Relaxed point defects in TaWZr2C4 (P63/mmc)

Each is one defect in a periodic cell, named by the atoms that it adds and removes. Nearby atoms may have rearranged, and its site needn't be the most stable one. Unless it was free, the lattice is the bulk crystal's, which may come from another functional.

Cu in place of one Zr atom (C56CuTa14W14Zr27), relaxed in r2SCAN:
112
Lattice="6.3666 5.5136 0 1.5916 -8.2704 0 -1.5916 -19.2977 -21.3198" pbc="T T T"
Ta 4.774 -19.299 -21.318
Ta 3.184 -16.544 -21.318
C 0 -25.73 -20.038
C 1.592 -22.974 -20.038
C 0.001 -20.218 -20.038
C 3.184 -20.217 -20.038
C 1.592 -17.46 -20.038
C 4.775 -17.46 -20.038
C 3.183 -14.704 -20.038
Zr 0 -23.893 -18.641
Zr 1.592 -21.137 -18.644
Zr 4.775 -21.136 -18.639
Zr 0 -18.38 -18.641
Zr 3.183 -18.379 -18.638
Zr 1.591 -15.622 -18.64
Zr 4.775 -15.623 -18.64
C 0.001 -22.054 -17.226
C 1.592 -19.299 -17.226
C 4.775 -19.298 -17.224
C 0 -16.541 -17.224
C 3.183 -16.541 -17.222
C 1.59 -13.785 -17.226
C 4.775 -13.784 -17.224
W 0.001 -20.218 -15.986
W 3.182 -20.217 -15.986
W 1.591 -17.46 -15.982
W 4.776 -17.46 -15.982
W 0 -14.702 -15.986
W 3.183 -14.702 -15.982
W 4.775 -11.947 -15.983
C 1.591 -19.298 -14.748
C -0.003 -16.54 -14.746
C 3.183 -16.541 -14.744
C 1.591 -13.783 -14.748
C 4.777 -13.782 -14.746
C 3.184 -11.031 -14.746
C 4.775 -8.271 -14.748
Zr -0.001 -12.865 -13.355
Zr 1.591 -15.623 -13.345
Zr 4.773 -15.622 -13.344
Zr 3.189 -12.87 -13.327
Zr 6.367 -12.857 -13.326
Zr 1.592 -10.107 -13.345
Zr 4.767 -10.111 -13.326
C 1.596 -17.462 -11.935
C 0.007 -14.698 -11.934
C 3.179 -14.705 -11.935
C 1.583 -11.943 -11.934
C 4.775 -11.946 -11.935
C 3.183 -9.184 -11.935
C 4.776 -6.441 -11.935
Ta 1.591 -8.271 -10.652
Ta 1.581 -13.804 -10.645
Ta 4.766 -13.768 -10.643
Ta 0.022 -11.027 -10.645
Ta 3.202 -11.027 -10.643
Ta 6.358 -11.043 -10.643
Ta 4.764 -8.25 -10.645
C 1.584 -15.623 -9.362
C 3.145 -12.892 -9.425
C 1.597 -10.114 -9.363
C 4.771 -10.061 -9.425
C 6.367 -7.351 -9.383
C 3.187 -7.344 -9.362
C 4.818 -4.614 -9.425
Cu 4.774 -11.946 -8.547
Zr 1.646 -11.942 -7.941
Zr -0.049 -9.181 -7.938
Zr 3.201 -9.236 -7.939
Zr 6.344 -9.238 -7.941
Zr 1.623 -6.394 -7.939
Zr 4.745 -6.388 -7.941
C 1.594 -13.78 -6.559
C 1.592 -8.27 -6.566
C 4.778 -8.274 -6.559
C 6.362 -5.514 -6.559
C 3.2 -11.037 -6.546
C 3.184 -5.495 -6.546
C 4.759 -2.766 -6.546
W 1.577 -10.101 -5.304
W 3.185 -7.367 -5.304
W 6.367 -7.351 -5.32
W 1.598 -4.588 -5.338
W 4.766 -4.592 -5.337
W 3.186 -1.847 -5.337
W 6.38 -1.828 -5.303
C 1.591 -8.27 -4.079
C 4.778 -8.28 -4.084
C 3.184 -5.519 -4.092
C 6.356 -5.51 -4.084
C 1.586 -2.753 -4.092
C 4.781 -2.753 -4.092
C 6.374 0.008 -4.084
Zr 1.591 -6.431 -2.687
Zr 4.776 -6.432 -2.689
Zr 3.183 -3.675 -2.7
Zr 6.366 -3.676 -2.687
Zr 1.593 -0.919 -2.688
Zr 4.775 -0.918 -2.688
Zr 6.366 1.839 -2.689
C 3.183 -7.352 -1.276
C 1.593 -4.593 -1.28
C 4.773 -4.594 -1.28
C 3.184 -1.839 -1.28
C 6.367 -1.838 -1.277
C 4.775 0.919 -1.277
C 6.366 3.676 -1.276
Ta 3.183 -5.512 0
Ta 1.593 -2.756 0
Ta 4.775 -2.759 0
Ta 3.183 0.001 0.001
Ta 6.366 5.513 0.002

Cu in place of one Ta atom (C56CuTa13W14Zr28), relaxed in r2SCAN:
112
Lattice="6.3666 5.5136 0 1.5916 -8.2704 0 -1.5916 -19.2977 -21.3198" pbc="T T T"
Ta 1.585 -24.833 -21.31
Ta 3.223 -22.051 -21.313
Ta -0.029 -22.026 -21.318
Cu -1.264 -19.114 -21.22
C 3.2 -20.221 -20.05
C 4.772 -17.445 -20.05
C -0.004 -25.652 -20.016
C 1.59 -22.973 -20.037
C 0.071 -20.257 -20.015
C 1.58 -17.468 -20.046
C 3.102 -14.753 -20.02
Zr 4.788 -21.145 -18.681
Zr -0.007 -18.389 -18.659
Zr 3.186 -18.379 -18.657
Zr 4.766 -15.605 -18.679
Zr -0.007 -23.871 -18.615
Zr 1.613 -21.141 -18.614
Zr 1.571 -15.642 -18.604
C -0.005 -22.041 -17.233
C 1.594 -19.296 -17.235
C 4.773 -19.301 -17.237
C -0.012 -16.552 -17.227
C 3.186 -16.543 -17.236
C 1.604 -13.787 -17.232
C 4.774 -13.785 -17.238
W 0 -20.215 -15.999
W 3.187 -20.214 -15.996
W 1.593 -17.463 -15.992
W 4.773 -17.458 -15.996
W 0 -14.702 -15.988
W 3.185 -14.704 -16.001
W 4.771 -11.947 -15.999
C 1.594 -19.3 -14.755
C 0 -16.542 -14.755
C 3.181 -16.541 -14.756
C 1.593 -13.783 -14.756
C 4.775 -13.784 -14.757
C 3.184 -11.024 -14.756
C 4.773 -8.27 -14.756
Zr 1.592 -15.622 -13.342
Zr 4.774 -15.622 -13.344
Zr -0.001 -12.865 -13.342
Zr 3.183 -12.866 -13.344
Zr 6.367 -12.865 -13.343
Zr 1.592 -10.109 -13.341
Zr 4.775 -10.109 -13.343
C 1.591 -17.46 -11.942
C 0 -14.703 -11.942
C 3.183 -14.703 -11.943
C 1.591 -11.947 -11.942
C 4.774 -11.947 -11.942
C 3.183 -9.19 -11.942
C 4.774 -6.432 -11.943
Ta 1.591 -13.783 -10.66
Ta 4.775 -13.785 -10.66
Ta -0.001 -11.028 -10.659
Ta 3.183 -11.028 -10.66
Ta 6.366 -11.027 -10.66
Ta 1.591 -8.27 -10.659
Ta 4.774 -8.272 -10.66
C 1.591 -15.623 -9.377
C 3.183 -12.866 -9.378
C 1.591 -10.108 -9.377
C 4.774 -10.109 -9.377
C 3.182 -7.352 -9.377
C 6.366 -7.352 -9.377
C 4.774 -4.595 -9.377
Zr 1.591 -11.946 -7.977
Zr 4.774 -11.946 -7.978
Zr -0.001 -9.189 -7.976
Zr 3.182 -9.189 -7.976
Zr 6.366 -9.19 -7.978
Zr 1.591 -6.433 -7.976
Zr 4.774 -6.433 -7.978
C 3.18 -11.031 -6.564
C 1.59 -8.271 -6.563
C 4.772 -8.272 -6.564
C 0.001 -5.515 -6.564
C 3.186 -5.514 -6.564
C 6.366 -5.512 -6.563
C 4.772 -2.756 -6.564
W 1.592 -10.109 -5.319
W 3.179 -7.35 -5.32
W 6.365 -7.352 -5.332
W 1.594 -4.598 -5.325
W 4.774 -4.592 -5.323
W 3.178 -1.84 -5.325
W 6.364 -1.843 -5.32
C 1.589 -8.271 -4.081
C 4.757 -8.266 -4.09
C 3.179 -5.513 -4.083
C 6.375 -5.504 -4.088
C 1.592 -2.756 -4.084
C 4.774 -2.76 -4.084
C 6.369 -0.017 -4.091
Zr 4.791 -6.414 -2.703
Zr 3.184 -3.674 -2.664
Zr 4.746 -0.912 -2.716
Zr 6.372 1.81 -2.716
Zr 1.593 -6.45 -2.646
Zr 6.378 -3.664 -2.637
Zr 1.573 -0.916 -2.644
C 3.259 -7.304 -1.312
C 1.594 -4.611 -1.272
C 4.784 -4.583 -1.27
C 3.166 -1.83 -1.273
C 6.286 -1.801 -1.303
C 4.777 0.916 -1.284
C 6.364 3.586 -1.301
Ta 3.163 -0.006 -0.009
Ta 6.384 -0.033 -0.014
Ta 4.791 2.799 -0.005

Cu in place of one W atom (C56CuTa14W13Zr28), relaxed in r2SCAN:
112
Lattice="6.3666 5.5136 0 1.5916 -8.2704 0 -1.5916 -19.2977 -21.3198" pbc="T T T"
Ta 1.593 -24.821 -21.299
Ta 0.009 -22.07 -21.306
Ta 3.19 -22.045 -21.304
Ta 1.576 -19.292 -21.301
Ta 4.772 -19.305 -21.3
Ta 3.186 -16.54 -21.317
Ta 4.774 -13.793 -21.297
C 4.773 -17.48 -20.052
C 0 -25.735 -20.022
C 1.591 -22.979 -20.033
C -0.001 -20.224 -20.034
C 3.19 -20.223 -20.033
C 1.583 -17.464 -20.035
C 3.188 -14.714 -20.039
Zr 0.004 -23.912 -18.59
Zr 1.593 -21.139 -18.638
Zr -0.027 -18.4 -18.563
Zr 3.161 -18.382 -18.649
Zr 4.781 -15.661 -18.646
Zr 1.605 -15.615 -18.648
Zr 3.205 -12.88 -18.565
C 3.18 -16.545 -17.252
C 0.003 -22.063 -17.228
C 1.576 -19.291 -17.222
C 4.728 -19.263 -17.199
C 0.046 -16.502 -17.198
C 4.775 -13.872 -17.233
C 1.609 -13.772 -17.225
W -0.019 -20.243 -15.99
W 3.139 -20.198 -15.991
W 1.638 -17.443 -15.99
W 4.726 -17.407 -15.989
W 3.199 -14.737 -15.99
W 0.049 -14.647 -15.99
Cu 4.776 -11.356 -15.989
C 1.576 -19.29 -14.757
C 0.047 -16.5 -14.781
C 1.608 -13.77 -14.756
C 3.137 -10.989 -14.78
C 4.778 -8.278 -14.751
C 3.181 -16.544 -14.727
C 4.775 -13.87 -14.748
Zr 3.206 -12.879 -13.415
Zr 6.34 -12.884 -13.415
Zr 4.778 -10.126 -13.388
Zr 4.781 -15.659 -13.333
Zr 1.605 -15.613 -13.332
Zr 0.002 -12.867 -13.342
Zr 1.569 -10.111 -13.33
C 4.775 -11.95 -11.958
C 1.584 -17.463 -11.946
C 0 -14.707 -11.946
C 3.188 -14.712 -11.941
C 1.597 -11.951 -11.947
C 3.182 -9.208 -11.928
C 4.774 -6.44 -11.946
Ta 1.598 -13.775 -10.676
Ta 4.774 -13.792 -10.683
Ta -0.014 -11.022 -10.678
Ta 3.183 -11.035 -10.68
Ta 6.369 -11.035 -10.681
Ta 1.594 -8.271 -10.663
Ta 4.782 -8.284 -10.673
C 1.591 -15.63 -9.385
C 3.183 -12.87 -9.39
C 1.592 -10.117 -9.385
C 4.775 -10.116 -9.389
C 3.183 -7.356 -9.384
C 6.368 -7.36 -9.388
C 4.775 -4.601 -9.389
Zr 1.591 -11.953 -7.988
Zr 4.777 -11.954 -7.993
Zr -0.001 -9.198 -7.981
Zr 3.184 -9.196 -7.982
Zr 6.368 -9.195 -7.986
Zr 1.592 -6.439 -7.981
Zr 4.776 -6.439 -7.992
C 1.591 -13.79 -6.571
C 3.183 -11.035 -6.57
C 1.592 -8.278 -6.57
C 4.775 -8.277 -6.571
C 3.184 -5.52 -6.57
C 6.367 -5.521 -6.572
C 4.774 -2.762 -6.572
W 1.591 -10.115 -5.33
W 3.183 -7.359 -5.327
W 6.367 -7.358 -5.333
W 1.591 -4.602 -5.33
W 4.775 -4.601 -5.331
W 3.183 -1.844 -5.328
W 6.366 -1.844 -5.331
C 1.593 -8.277 -4.088
C 4.775 -8.278 -4.089
C 3.182 -5.521 -4.09
C 6.366 -5.52 -4.09
C 1.592 -2.762 -4.088
C 4.775 -2.763 -4.089
C 6.367 -0.006 -4.089
Zr 1.593 -6.44 -2.666
Zr 4.773 -6.44 -2.679
Zr 3.184 -3.68 -2.675
Zr 6.367 -3.682 -2.68
Zr 1.593 -0.925 -2.666
Zr 4.775 -0.925 -2.675
Zr 6.367 1.831 -2.68
C 3.183 -7.358 -1.271
C 1.592 -4.603 -1.271
C 4.774 -4.603 -1.274
C 3.184 -1.847 -1.273
C 6.366 -1.844 -1.27
C 4.776 0.91 -1.275
C 6.365 3.671 -1.276

Cu in place of one C atom (C55CuTa14W14Zr28), relaxed in r2SCAN:
112
Lattice="6.3666 5.5136 0 1.5916 -8.2704 0 -1.5916 -19.2977 -21.3198" pbc="T T T"
C 0.005 -25.724 -20.062
C 1.594 -22.973 -20.06
C 0.005 -20.22 -20.062
C 3.174 -20.213 -20.062
C 4.781 -17.471 -20.062
C 1.602 -17.45 -20.062
C 3.18 -14.703 -20.062
Zr 4.718 -21.105 -18.724
Zr 0.058 -18.342 -18.723
Zr 4.78 -15.687 -18.724
Zr 0.008 -23.912 -18.623
Zr 1.572 -21.131 -18.623
Zr 3.185 -18.378 -18.635
Zr 1.608 -15.605 -18.623
C 0.022 -22.07 -17.223
C 1.623 -19.31 -17.22
C 4.774 -19.265 -17.22
C 3.16 -16.558 -17.221
C 0.006 -16.515 -17.224
C 1.569 -13.793 -17.224
Cu 4.777 -13.783 -17.068
W 3.211 -20.204 -15.978
W 1.591 -17.486 -15.978
W 4.754 -17.442 -15.977
W 0.002 -14.702 -15.965
W 0.2 -20.333 -15.92
W 2.985 -14.815 -15.92
W 4.778 -11.715 -15.919
C 4.777 -13.782 -14.951
C 1.639 -19.303 -14.717
C 3.156 -16.576 -14.717
C 0.019 -16.517 -14.702
C 1.565 -13.78 -14.701
C 3.168 -10.982 -14.717
C 4.788 -8.296 -14.701
Zr 4.775 -15.605 -13.364
Zr 3.199 -12.87 -13.364
Zr 6.356 -12.873 -13.364
Zr 1.584 -15.63 -13.315
Zr 0.014 -12.867 -13.315
Zr 1.593 -10.108 -13.327
Zr 4.773 -10.095 -13.315
C 1.581 -17.466 -11.925
C 0.002 -14.702 -11.908
C 3.188 -14.698 -11.932
C 1.606 -11.952 -11.925
C 4.779 -11.949 -11.932
C 3.185 -9.173 -11.924
C 4.772 -6.431 -11.932
Ta 1.599 -13.787 -10.655
Ta 4.777 -13.782 -10.661
Ta -0.002 -11.021 -10.658
Ta 3.183 -11.032 -10.658
Ta 6.362 -11.028 -10.655
Ta 1.6 -8.269 -10.658
Ta 4.777 -8.262 -10.655
C 1.593 -15.62 -9.374
C 3.187 -12.861 -9.376
C 1.594 -10.107 -9.376
C 4.778 -10.107 -9.374
C 6.369 -7.35 -9.375
C 3.183 -7.35 -9.375
C 4.779 -4.596 -9.376
Zr 1.595 -11.943 -7.981
Zr 4.779 -11.946 -7.979
Zr 0.003 -9.189 -7.981
Zr 3.184 -9.187 -7.981
Zr 6.369 -9.187 -7.975
Zr 1.595 -6.429 -7.979
Zr 4.776 -6.431 -7.978
C 1.596 -13.782 -6.569
C 3.187 -11.026 -6.57
C 1.594 -8.269 -6.569
C 4.777 -8.27 -6.57
C 3.186 -5.512 -6.57
C 6.369 -5.512 -6.57
C 4.778 -2.756 -6.57
W 1.593 -10.108 -5.332
W 3.186 -7.35 -5.333
W 6.369 -7.35 -5.331
W 1.594 -4.593 -5.333
W 4.778 -4.593 -5.333
W 3.186 -1.837 -5.332
W 6.369 -1.837 -5.333
C 1.594 -8.269 -4.096
C 4.779 -8.269 -4.095
C 3.187 -5.511 -4.095
C 6.369 -5.513 -4.094
C 1.595 -2.757 -4.096
C 4.776 -2.755 -4.096
C 6.369 0.003 -4.095
Zr 1.595 -6.431 -2.696
Zr 4.779 -6.43 -2.688
Zr 3.186 -3.673 -2.675
Zr 6.37 -3.675 -2.695
Zr 1.595 -0.917 -2.695
Zr 4.777 -0.916 -2.687
Zr 6.368 1.838 -2.687
C 3.184 -7.348 -1.294
C 1.593 -4.595 -1.294
C 4.779 -4.593 -1.294
C 3.185 -1.835 -1.294
C 6.369 -1.839 -1.294
C 4.778 0.92 -1.295
C 6.371 3.678 -1.294
Ta 1.594 -8.27 -0.004
Ta 3.175 -5.515 -0.006
Ta 4.784 -2.764 -0.006
Ta 1.598 -2.744 -0.006
Ta 3.19 -0.019 -0.009
Ta 6.385 0.015 -0.008
Ta 4.758 2.765 -0.009
